Relaxed structures: P63mc BeO(11-20) on Fm-3m CaTe(100)

1 cell of BeO(11-20) on 1 of CaTe(100), with [1-100] along [011]; the film is strained by +3.0% and −3.4% in the plane and +0.6% along its normal. The learned potential PET-MAD placed the film on the substrate, for up to three pairs of terminations. DFT then relaxed up to 6 Å on each side of the interface, with the rest of the substrate held and the rest of the film rigid, and the same atoms of each slab alone.

The interface (24 Be, 6 Ca, 24 O and 6 Te atoms), relaxed in r2SCAN+rVV10:
60
Lattice="4.497 0 0 0 4.497 0 0 0 48" pbc="T T F"
Te 0.003 4.496 7.327
Ca 2.253 2.248 7.492
Ca 0.007 0.003 10.532
Te 2.251 2.25 10.584
Te 0 0 13.738
Ca 2.248 2.248 13.738
Ca 0 0 16.917
Te 2.248 2.248 16.917
Ca 2.218 2.246 20.09
Te 4.47 4.494 20.081
Ca 0.128 4.494 23.22
Te 2.26 2.24 23.265
O 0.792 4.046 25.862
O 3.913 1.764 25.966
Be 0.785 2.478 25.958
Be 3.982 0.27 26.179
Be 1.596 0.146 27.173
O 1.609 1.829 27.205
Be 3.115 2.379 27.2
O 3.089 4.062 27.244
Be 3.837 0.145 28.618
O 3.837 1.824 28.601
Be 0.857 2.388 28.576
O 0.855 4.078 28.569
Be 1.589 0.144 29.924
O 1.581 1.827 29.932
Be 3.097 2.39 29.934
O 3.105 4.074 29.943
Be 3.844 0.146 31.283
O 3.827 1.831 31.285
Be 0.85 2.396 31.285
O 0.862 4.079 31.283
Be 1.595 0.146 32.636
O 1.579 1.831 32.638
Be 3.098 2.396 32.638
O 3.111 4.079 32.636
Be 3.844 0.146 33.989
O 3.827 1.831 33.99
Be 0.85 2.396 33.99
O 0.862 4.079 33.989
Be 1.595 0.146 35.341
O 1.579 1.831 35.343
Be 3.098 2.396 35.343
O 3.111 4.079 35.341
Be 3.844 0.146 36.694
O 3.827 1.831 36.696
Be 0.85 2.396 36.696
O 0.862 4.079 36.694
Be 1.599 0.151 38.023
O 1.576 1.832 38.04
Be 3.093 2.4 38.025
O 3.116 4.08 38.041
Be 3.857 0.145 39.43
O 3.828 1.832 39.402
Be 0.835 2.394 39.431
O 0.864 4.08 39.4
Be 1.753 0.277 40.529
Be 2.938 2.527 40.532
O 1.607 1.792 40.71
O 3.084 4.041 40.711

The strained slab of P63mc BeO(11-20) alone (24 Be and 24 O atoms), relaxed in r2SCAN+rVV10:
48
Lattice="4.497 0 0 0 4.497 0 0 0 28" pbc="T T F"
O 3.839 1.785 6.592
O 0.815 4.033 6.592
Be 3.981 0.271 6.766
Be 0.673 2.519 6.766
Be 1.588 0.138 7.867
O 1.561 1.829 7.903
Be 3.066 2.386 7.867
O 3.093 4.077 7.903
Be 3.825 0.145 9.282
O 3.807 1.831 9.269
Be 0.828 2.394 9.282
O 0.847 4.079 9.268
Be 1.575 0.144 10.615
O 1.562 1.828 10.62
Be 3.079 2.392 10.616
O 3.091 4.076 10.619
Be 3.825 0.144 11.967
O 3.808 1.828 11.969
Be 0.831 2.393 11.969
O 0.843 4.077 11.967
Be 1.576 0.144 13.32
O 1.56 1.828 13.321
Be 3.079 2.393 13.321
O 3.092 4.077 13.32
Be 3.825 0.144 14.672
O 3.808 1.828 14.674
Be 0.831 2.393 14.674
O 0.843 4.077 14.672
Be 1.576 0.144 16.025
O 1.56 1.828 16.027
Be 3.079 2.393 16.027
O 3.092 4.077 16.025
Be 3.825 0.144 17.378
O 3.808 1.828 17.379
Be 0.831 2.393 17.379
O 0.843 4.077 17.378
Be 1.58 0.148 18.707
O 1.557 1.829 18.724
Be 3.074 2.397 18.709
O 3.097 4.077 18.725
Be 3.838 0.142 20.114
O 3.809 1.829 20.085
Be 0.816 2.391 20.114
O 0.845 4.077 20.083
Be 1.734 0.275 21.212
Be 2.919 2.524 21.216
O 1.588 1.789 21.394
O 3.065 4.038 21.395
